Relaxed point defects in TaGeAs (C2/m)

Each is one defect in a periodic cell, named by the atoms that it adds and removes. Nearby atoms may have rearranged, and its site needn't be the most stable one. Unless it was free, the lattice is the bulk crystal's, which may come from another functional.

One interstitial H atom (As12Ge12HTa12), relaxed in r2SCAN with the lattice free:
37
Lattice="-9.2877 0 -0.2163 8.3392 4.9913 -6.9278 16.6784 0 -13.8556" pbc="T T T"
As 19.072 4.959 -20.197
Ta 16.442 4.967 -19.722
Ge 12.596 4.964 -17.822
Ge 17.227 3.454 -17.654
Ge 19.869 3.306 -17.116
Ta 11.342 1.632 -15.304
Ta 11.359 4.962 -15.307
Ta 15.99 3.303 -15.204
As 8.712 1.632 -14.855
As 8.723 4.969 -14.82
As 13.364 3.296 -14.741
As 10.733 3.297 -13.269
As 15.38 1.632 -13.155
As 15.391 4.963 -13.141
Ta 8.103 3.289 -12.795
Ta 12.745 1.632 -12.709
Ta 12.748 4.961 -12.696
Ge 4.256 3.292 -10.895
Ge 8.906 1.632 -10.763
Ge 8.888 4.802 -10.726
Ge 6.775 0.017 -10.273
Ge 6.775 3.248 -10.273
Ge 11.513 1.632 -10.195
Ge 11.529 4.951 -10.188
Ta 3.02 3.295 -8.379
Ta 7.658 1.632 -8.258
Ta 7.651 4.953 -8.276
As 0.383 3.287 -7.892
As 5.029 1.632 -7.802
As 5.025 4.96 -7.813
As 2.407 1.632 -6.366
As 7.052 3.293 -6.214
Ta -0.197 1.632 -5.795
Ta 4.409 3.295 -5.768
H 0.935 1.632 -4.319
Ge -4.05 1.632 -3.95
Ge -1.547 1.632 -3.357
